Relaxed surfaces of YSr2S3 (I4/mmm)

Miller indices refer to the conventional cell with roughly a = 4.1 Å, c = 17.5 Å. A slab's termination, or an adsorbate's site, needn't be the most stable one. Unless it was free, the lattice is the bulk crystal's, which may come from another functional.

A (001) slab (6 S, 4 Sr and 2 Y atoms), relaxed in r2SCAN+rVV10:
12
Lattice="4.1161 0 0 0 4.1161 0 0 0 29.935" pbc="T T F"
Sr 0 0 7.755
S 2.058 2.058 7.78
S 0 0 10.604
Y 2.058 2.058 10.609
S 2.058 2.058 13.393
Sr 0 0 13.511
Sr 2.058 2.058 16.424
S 0 0 16.542
Y 0 0 19.326
S 2.058 2.058 19.331
S 0 0 22.155
Sr 2.058 2.058 22.18

A (001) slab with S2Sr2 beyond the crystal's formula (5 S, 4 Sr and 1 Y atoms), relaxed in r2SCAN+rVV10:
10
Lattice="4.1161 0 0 0 4.1161 0 0 0 27.2683" pbc="T T F"
S 0 0 7.717
Sr 2.058 2.058 7.807
Sr 0 0 10.729
S 2.058 2.058 10.831
S 0 0 13.634
Y 2.058 2.058 13.634
S 2.058 2.058 16.437
Sr 0 0 16.539
Sr 2.058 2.058 19.462
S 0 0 19.551
